Relaxed structures from a DFT study of Cu on Ga's site at the Ga core of the 30° Shockley partial in GaAs (F-43m)

They can include metastable forms and reference structures, such as a clean host or a free molecule. Learned potentials proposed many of the starting structures, and made any amorphous part.

The defect in the dipole's cell (As288CuGa287), relaxed in r2SCAN:
576
Lattice="21.4436 -19.6645 0.9696 20.3312 19.6645 -0.8532 0 0 16.0337" pbc="T T T"
As 12.494 9.411 -0.362
Ga 28.726 10.219 -0.282
As 17.197 6.136 -0.184
Ga 26.46 6.936 -0.193
As 19.488 9.4 -0.169
As 26.428 9.387 -0.206
Ga 14.827 10.227 -0.241
Ga 21.806 10.21 -0.16
As 14.847 12.692 -0.222
Ga 17.174 13.517 -0.158
Ga 24.114 13.477 -0.155
As 21.915 2.852 -0.065
Ga 17.263 3.685 -0.115
Ga 24.22 3.67 -0.085
As 24.153 6.122 -0.146
Ga 19.517 6.946 -0.15
As 21.803 12.665 -0.131
As 24.136 15.932 -0.085
As 17.23 15.982 -0.089
Ga 19.564 16.792 -0.044
As 12.971 -0.457 0.142
Ga 15.216 0.415 0.055
Ga 22.028 0.4 0.054
Ga 26.857 -2.863 0.246
Ga 12.988 -2.918 0.288
As 29.289 -6.94 0.403
As 31.635 -3.59 0.4
Ga 10.731 -6.309 0.471
Ga 31.616 -6.068 0.493
As 10.758 -3.899 0.475
As 8.393 -7.011 0.596
Ga 6.099 -2.903 0.715
Ga 33.974 -2.727 0.835
As 6.139 -0.429 0.855
Ga 3.901 0.443 0.956
As 41.162 -0.407 1.055
Ga 38.847 0.437 1.074
As 34.098 -0.279 1.152
As 4.221 2.885 1.197
Ga 6.582 3.687 1.263
As 6.637 6.144 1.367
Ga 34.509 3.755 1.507
As 34.527 6.197 1.55
Ga 8.982 6.931 1.556
Ga 11.327 10.26 1.615
As 11.429 2.81 1.682
As 32.21 2.978 1.712
As 13.69 6.134 1.72
Ga 29.915 6.99 1.685
As 29.895 9.43 1.7
As 9.583 -0.624 1.763
Ga 13.745 3.677 1.798
As 27.626 6.132 1.802
Ga 16.018 6.953 1.803
As 15.999 9.411 1.776
As 22.962 9.39 1.842
Ga 18.322 10.228 1.827
Ga 25.273 10.2 1.807
As 25.263 12.652 1.831
As 18.436 2.859 1.914
As 25.384 2.854 1.924
Ga 20.749 3.673 1.927
Ga 27.681 3.676 1.873
As 20.682 6.125 1.864
Ga 22.995 6.937 1.859
As 18.33 12.688 1.851
Ga 20.653 13.497 1.878
Ga 23.018 16.778 1.943
As 30.026 -0.412 1.996
Ga 25.519 0.401 2.028
As 20.7 15.954 1.953
As 16.281 -0.414 2.116
As 23.219 -0.42 2.058
Ga 11.766 0.396 2.075
Ga 18.58 0.41 2.075
As 18.728 -16.777 2.2
Ga 21.04 -15.956 2.166
As 21.108 -13.5 2.249
As 21.042 -3.684 2.194
Ga 16.41 -2.867 2.218
Ga 23.354 -2.871 2.198
Ga 16.499 -12.664 2.314
Ga 23.426 -12.684 2.259
As 16.503 -10.214 2.338
As 23.449 -10.227 2.289
Ga 18.812 -9.402 2.291
Ga 25.773 -9.416 2.333
As 18.789 -6.95 2.275
As 25.764 -6.959 2.308
Ga 21.1 -6.137 2.259
As 14.117 -3.704 2.307
As 28.045 -3.684 2.293
Ga 30.364 -2.826 2.326
Ga 14.156 -6.159 2.353
Ga 28.088 -6.139 2.38
Ga 9.557 -3.013 2.406
Ga 32.176 0.612 2.385
As 30.449 -10.257 2.483
Ga 11.88 -9.447 2.471
As 11.864 -7.003 2.496
As 32.789 -6.929 2.532
Ga 7.235 -6.205 2.615
Ga 35.126 -6.123 2.735
As 7.251 -3.76 2.665
Ga 7.493 0.413 2.742
As 35.174 -3.659 2.808
Ga 37.53 -2.866 2.903
As 2.808 -0.421 2.953
Ga 0.515 0.426 2.999
As 37.746 -0.413 3.089
Ga 35.45 0.386 3.157
As 7.797 2.826 3.255
As 35.615 2.864 3.475
Ga 10.171 3.587 3.607
As 10.165 6.073 3.593
Ga 33.381 6.99 3.574
As 12.493 9.41 3.646
Ga 31.092 3.842 3.709
As 31.054 6.258 3.695
Ga 12.493 6.935 3.698
Ga 28.741 10.216 3.726
As 14.929 2.856 3.846
As 17.191 6.13 3.824
Ga 26.47 6.945 3.812
As 19.488 9.402 3.834
As 26.435 9.397 3.802
Ga 14.823 10.232 3.766
Ga 21.806 10.215 3.846
As 14.84 12.697 3.785
As 21.922 2.855 3.943
As 28.847 2.86 3.864
Ga 17.256 3.675 3.896
Ga 24.225 3.67 3.923
As 24.163 6.124 3.862
Ga 19.513 6.945 3.857
As 21.812 12.672 3.871
Ga 17.172 13.502 3.861
Ga 24.128 13.488 3.85
As 24.177 15.948 3.917
As 17.224 15.958 3.941
Ga 28.906 0.381 4.017
Ga 19.553 16.782 3.972
As 19.771 -0.415 4.071
As 26.623 -0.425 4.079
Ga 15.059 0.411 4.089
Ga 22.068 0.404 4.056
As 22.181 -16.782 4.163
Ga 17.574 -15.959 4.223
Ga 24.511 -15.953 4.177
As 17.578 -3.688 4.22
As 24.528 -3.693 4.226
Ga 19.879 -2.867 4.189
As 12.734 -0.436 4.197
As 17.64 -13.5 4.299
As 24.584 -13.498 4.266
Ga 19.949 -12.681 4.261
Ga 26.916 -12.686 4.33
As 19.965 -10.225 4.292
Ga 22.281 -9.41 4.29
As 15.328 -6.962 4.343
As 22.264 -6.955 4.273
Ga 17.631 -6.14 4.281
Ga 24.584 -6.146 4.298
Ga 12.941 -2.885 4.3
Ga 26.845 -2.869 4.262
As 13.051 -10.239 4.446
As 26.95 -10.224 4.351
Ga 15.35 -9.41 4.355
As 29.296 -6.935 4.41
As 31.655 -3.582 4.401
Ga 29.284 -9.407 4.46
Ga 10.673 -6.147 4.489
Ga 31.626 -6.064 4.499
As 10.638 -3.666 4.498
As 8.386 -6.999 4.605
Ga 6.166 -2.904 4.715
Ga 34.038 -2.832 4.832
As 6.405 -0.439 4.808
Ga 4.075 0.417 4.921
Ga 32.244 0.647 4.875
As 41.134 -0.418 5.099
As 34.385 -0.421 5.238
Ga 38.843 0.425 5.151
As 4.247 2.872 5.194
Ga 6.596 3.675 5.255
As 6.647 6.137 5.363
Ga 34.515 3.752 5.5
As 34.538 6.192 5.556
Ga 8.986 6.93 5.557
Ga 11.327 10.258 5.623
As 11.387 2.785 5.712
As 32.233 2.97 5.66
As 13.678 6.115 5.732
Ga 29.911 6.995 5.728
As 29.894 9.434 5.725
Ga 13.724 3.652 5.815
Ga 27.679 3.68 5.849
As 27.622 6.136 5.814
Ga 16.009 6.941 5.81
As 15.996 9.4 5.779
As 22.96 9.389 5.848
Ga 18.323 10.214 5.835
Ga 25.27 10.196 5.816
As 25.255 12.647 5.844
As 18.441 2.86 5.92
As 25.383 2.854 5.936
Ga 20.752 3.675 5.933
As 20.683 6.128 5.869
Ga 22.996 6.937 5.863
As 18.338 12.671 5.859
Ga 20.659 13.491 5.883
Ga 23.029 16.781 5.938
As 30.244 -0.354 5.982
Ga 18.596 0.411 6.047
As 20.712 15.947 5.953
As 16.304 -0.419 6.063
As 23.202 -0.421 6.092
Ga 25.496 0.401 6.075
As 18.714 -16.782 6.212
Ga 21.029 -15.954 6.178
As 21.04 -3.685 6.209
Ga 16.411 -2.872 6.212
Ga 23.352 -2.872 6.211
As 21.101 -13.498 6.258
Ga 16.506 -12.665 6.32
Ga 23.421 -12.676 6.268
As 23.45 -10.221 6.297
Ga 18.812 -9.403 6.303
Ga 25.776 -9.408 6.343
As 18.787 -6.951 6.289
As 25.774 -6.949 6.316
Ga 14.161 -6.162 6.348
Ga 21.099 -6.138 6.272
As 14.119 -3.709 6.286
As 28.074 -3.663 6.295
Ga 30.4 -2.789 6.325
Ga 11.626 0.384 6.27
As 16.505 -10.216 6.351
As 11.866 -7.006 6.441
Ga 28.103 -6.124 6.386
As 30.45 -10.259 6.489
Ga 11.879 -9.448 6.451
As 32.788 -6.931 6.543
Ga 7.228 -6.218 6.633
Ga 9.523 -3.013 6.622
As 7.224 -3.776 6.71
Ga 35.129 -6.144 6.762
As 35.174 -3.687 6.853
Ga 37.525 -2.873 6.932
As 2.864 -0.416 6.898
Ga 7.347 0.432 6.938
Ga 0.573 0.424 6.965
As 9.515 -0.618 7.248
As 37.712 -0.415 7.165
Ga 35.419 0.441 7.3
As 7.758 2.851 7.283
As 35.605 2.897 7.493
Ga 10.148 3.603 7.628
As 10.155 6.082 7.604
Ga 33.381 6.986 7.583
Ga 31.101 3.709 7.705
As 31.081 6.166 7.699
Ga 12.488 6.934 7.706
As 12.494 9.407 7.653
Ga 28.727 10.217 7.739
As 17.195 6.137 7.832
Ga 26.462 6.935 7.823
As 19.487 9.4 7.846
As 26.428 9.386 7.812
Ga 14.829 10.215 7.774
As 14.855 12.673 7.794
As 14.949 2.854 7.853
As 28.824 2.882 7.867
Ga 17.262 3.686 7.901
Ga 24.223 3.671 7.932
As 24.154 6.123 7.872
Ga 19.516 6.946 7.865
Ga 21.804 10.21 7.855
As 21.802 12.665 7.884
Ga 17.186 13.489 7.868
Ga 24.113 13.478 7.861
As 17.25 15.944 7.944
As 24.134 15.932 7.93
Ga 29.032 0.441 7.962
As 21.917 2.854 7.953
Ga 19.581 16.78 7.979
As 19.727 -0.413 8.088
As 26.724 -0.411 8.064
Ga 15.214 0.415 8.071
Ga 22.03 0.401 8.074
As 22.192 -16.782 8.162
Ga 17.582 -15.959 8.244
Ga 24.52 -15.955 8.174
As 17.561 -3.684 8.23
As 24.543 -3.684 8.232
Ga 19.866 -2.865 8.198
As 12.969 -0.457 8.158
As 17.641 -13.501 8.31
As 24.587 -13.5 8.265
Ga 19.951 -12.681 8.273
Ga 26.921 -12.696 8.331
As 19.969 -10.225 8.301
Ga 22.285 -9.408 8.299
As 22.272 -6.953 8.28
Ga 17.619 -6.138 8.292
Ga 24.592 -6.139 8.304
Ga 12.986 -2.918 8.305
Ga 26.864 -2.862 8.262
As 26.951 -10.231 8.357
Ga 15.34 -9.413 8.364
As 15.313 -6.96 8.354
As 29.293 -6.938 8.419
As 31.64 -3.587 8.417
As 13.032 -10.227 8.456
Ga 29.283 -9.412 8.467
Ga 10.731 -6.31 8.491
Ga 31.622 -6.071 8.511
As 10.757 -3.9 8.493
As 8.393 -7.012 8.614
Ga 6.098 -2.903 8.73
Ga 34.005 -2.83 8.86
As 6.139 -0.428 8.867
Ga 3.901 0.443 8.968
As 41.228 -0.422 9.093
Ga 38.94 0.415 9.14
As 4.219 2.885 9.213
As 34.229 -0.395 9.294
Ga 6.58 3.686 9.278
As 6.636 6.143 9.383
Ga 34.515 3.734 9.55
As 34.538 6.177 9.568
Ga 8.981 6.928 9.572
Ga 11.327 10.251 9.631
As 11.428 2.809 9.698
As 32.215 2.978 9.737
As 13.689 6.132 9.737
Ga 29.919 6.984 9.707
As 29.896 9.425 9.721
As 9.58 -0.623 9.775
Ga 13.743 3.676 9.815
As 27.628 6.133 9.822
Ga 16.017 6.95 9.821
As 15.999 9.406 9.797
Ga 18.324 10.218 9.849
Ga 25.271 10.201 9.823
As 25.261 12.653 9.848
As 18.434 2.86 9.93
As 25.389 2.855 9.943
Ga 20.747 3.674 9.943
Ga 27.687 3.679 9.889
As 20.68 6.127 9.88
Ga 22.993 6.938 9.875
As 22.96 9.391 9.858
As 18.336 12.674 9.879
Ga 20.657 13.49 9.899
As 30.09 -0.406 10.042
Ga 25.53 0.402 10.047
As 20.706 15.945 9.978
Ga 23.023 16.775 9.964
As 16.278 -0.414 10.132
As 23.227 -0.418 10.077
Ga 11.763 0.396 10.091
Ga 18.576 0.411 10.091
As 18.734 -16.788 10.22
Ga 21.044 -15.957 10.185
As 21.044 -3.684 10.21
Ga 16.408 -2.867 10.235
Ga 23.357 -2.87 10.214
As 21.108 -13.501 10.266
Ga 16.506 -12.672 10.333
Ga 23.427 -12.684 10.276
As 23.45 -10.227 10.305
Ga 18.812 -9.405 10.308
Ga 25.774 -9.415 10.349
As 18.789 -6.952 10.292
As 25.767 -6.957 10.325
Ga 21.101 -6.137 10.275
As 14.116 -3.705 10.324
As 28.056 -3.68 10.308
As 16.504 -10.221 10.355
Ga 14.156 -6.159 10.37
Ga 28.093 -6.138 10.396
Ga 9.555 -3.011 10.422
Ga 30.382 -2.836 10.357
Ga 32.257 0.624 10.399
As 30.448 -10.261 10.5
Ga 11.882 -9.451 10.494
As 11.864 -7.006 10.516
As 32.792 -6.939 10.55
Ga 7.233 -6.204 10.631
As 7.249 -3.758 10.682
Ga 35.138 -6.162 10.759
As 35.196 -3.712 10.838
Ga 7.49 0.414 10.757
Ga 37.553 -2.895 10.931
As 2.837 -0.425 10.978
Ga 0.555 0.423 11.031
As 37.827 -0.445 11.133
Ga 35.552 0.343 11.272
As 7.796 2.827 11.271
As 35.637 2.831 11.505
Ga 10.17 3.586 11.623
As 10.164 6.071 11.61
Ga 33.398 6.967 11.6
Ga 31.1 3.832 11.745
As 31.064 6.247 11.718
Ga 12.492 6.932 11.715
As 12.493 9.406 11.665
Ga 28.739 10.218 11.742
As 17.19 6.129 11.843
Ga 26.467 6.947 11.828
As 26.433 9.398 11.818
Ga 14.825 10.224 11.79
As 14.842 12.686 11.816
As 14.928 2.856 11.863
As 28.849 2.866 11.888
Ga 17.254 3.675 11.914
Ga 24.223 3.672 11.938
As 24.161 6.125 11.877
Ga 19.512 6.943 11.876
As 19.488 9.399 11.857
Ga 21.807 10.213 11.865
As 21.814 12.67 11.893
Ga 17.174 13.494 11.885
Ga 24.128 13.487 11.869
As 24.179 15.947 11.938
Ga 28.927 0.392 12.044
As 21.92 2.855 11.957
As 17.226 15.949 11.977
Ga 19.556 16.776 11.995
As 19.768 -0.416 12.085
As 26.643 -0.423 12.095
Ga 15.056 0.411 12.105
Ga 22.063 0.404 12.068
As 22.185 -16.78 12.183
Ga 24.512 -15.953 12.194
As 17.577 -3.689 12.236
As 24.532 -3.69 12.241
Ga 19.879 -2.868 12.205
As 12.731 -0.436 12.214
Ga 17.593 -15.972 12.254
As 17.643 -13.509 12.319
As 24.584 -13.498 12.283
Ga 19.951 -12.684 12.281
Ga 26.915 -12.687 12.347
As 19.966 -10.226 12.309
Ga 22.282 -9.41 12.306
As 22.265 -6.955 12.289
Ga 17.631 -6.142 12.297
Ga 24.586 -6.145 12.314
Ga 12.939 -2.885 12.316
Ga 26.852 -2.87 12.278
As 26.948 -10.227 12.367
Ga 15.351 -9.414 12.371
As 15.327 -6.965 12.358
As 29.292 -6.942 12.427
As 31.644 -3.608 12.425
As 13.056 -10.256 12.466
Ga 29.281 -9.413 12.477
Ga 10.671 -6.145 12.505
Ga 31.622 -6.085 12.518
As 10.636 -3.664 12.515
As 8.384 -6.997 12.621
Ga 6.168 -2.903 12.734
Ga 34.016 -2.857 12.82
As 6.414 -0.439 12.829
Ga 4.087 0.417 12.946
Ga 32.278 0.626 13.017
As 41.172 -0.426 13.123
Ga 38.891 0.416 13.197
As 4.249 2.873 13.212
As 34.413 -0.484 13.304
Ga 6.596 3.676 13.273
As 6.647 6.137 13.38
Ga 34.565 3.691 13.569
As 34.554 6.154 13.583
Ga 8.987 6.93 13.574
Ga 11.327 10.257 13.641
As 11.386 2.786 13.73
As 32.253 2.96 13.701
Ga 29.91 6.996 13.744
As 29.893 9.435 13.737
Ga 13.724 3.652 13.833
As 13.678 6.116 13.751
As 27.62 6.139 13.829
Ga 16.009 6.94 13.831
As 15.996 9.4 13.803
Ga 25.27 10.196 13.833
As 18.44 2.859 13.936
As 25.378 2.855 13.95
Ga 20.751 3.673 13.95
Ga 27.673 3.685 13.872
As 20.683 6.126 13.887
Ga 22.995 6.936 13.88
As 22.96 9.388 13.866
Ga 18.323 10.215 13.857
As 25.256 12.646 13.863
As 18.338 12.672 13.883
Ga 20.659 13.491 13.904
As 30.24 -0.369 14.015
As 20.712 15.947 13.977
Ga 23.029 16.781 13.959
As 16.303 -0.42 14.079
As 23.195 -0.422 14.1
Ga 18.595 0.41 14.062
Ga 25.486 0.401 14.081
As 18.722 -16.781 14.248
Ga 21.03 -15.95 14.199
As 21.039 -3.686 14.224
Ga 16.41 -2.872 14.228
Ga 23.351 -2.873 14.226
As 21.106 -13.495 14.277
Ga 16.508 -12.667 14.339
Ga 23.423 -12.675 14.286
As 23.45 -10.219 14.314
Ga 18.813 -9.404 14.319
As 18.787 -6.951 14.305
As 25.772 -6.949 14.333
Ga 21.099 -6.138 14.287
As 14.119 -3.71 14.301
As 28.069 -3.665 14.313
Ga 11.626 0.384 14.288
As 16.505 -10.217 14.366
Ga 25.776 -9.408 14.36
Ga 14.161 -6.163 14.363
Ga 28.101 -6.127 14.404
Ga 30.398 -2.809 14.356
As 30.45 -10.26 14.507
Ga 11.88 -9.45 14.463
As 11.866 -7.007 14.454
As 32.786 -6.934 14.563
Ga 7.228 -6.217 14.65
Ga 9.523 -3.011 14.64
As 7.225 -3.776 14.728
Ga 35.121 -6.125 14.779
As 35.152 -3.663 14.879
Ga 37.489 -2.82 14.929
As 2.869 -0.417 14.923
Ga 0.578 0.424 14.994
Ga 7.351 0.434 14.96
As 37.577 -0.344 15.097
As 9.516 -0.617 15.27
Cu 35.359 0.478 15.273
As 7.759 2.853 15.301
As 35.639 2.818 15.579
Ga 10.149 3.605 15.646
As 10.156 6.084 15.621
Ga 33.381 6.983 15.591
Ga 31.095 3.713 15.737
As 31.077 6.169 15.71
Ga 12.489 6.938 15.724
As 14.95 2.854 15.87
As 28.817 2.882 15.881
Ga 28.994 0.439 15.974
As 19.726 -0.414 16.103
As 26.696 -0.414 16.069
As 22.195 -16.781 16.181
Ga 24.521 -15.955 16.193
As 17.561 -3.684 16.246
As 24.538 -3.685 16.248
Ga 19.866 -2.866 16.214
Ga 17.552 -15.935 16.268
As 17.648 -13.483 16.331
As 24.588 -13.5 16.283
Ga 19.956 -12.674 16.292
Ga 26.921 -12.696 16.349
As 19.972 -10.219 16.319
Ga 22.287 -9.405 16.317
As 22.271 -6.951 16.297
Ga 17.619 -6.139 16.308
Ga 24.591 -6.139 16.321
As 26.95 -10.232 16.374
Ga 15.338 -9.412 16.379
As 15.312 -6.96 16.37
As 13.032 -10.228 16.466
Ga 29.281 -9.413 16.484
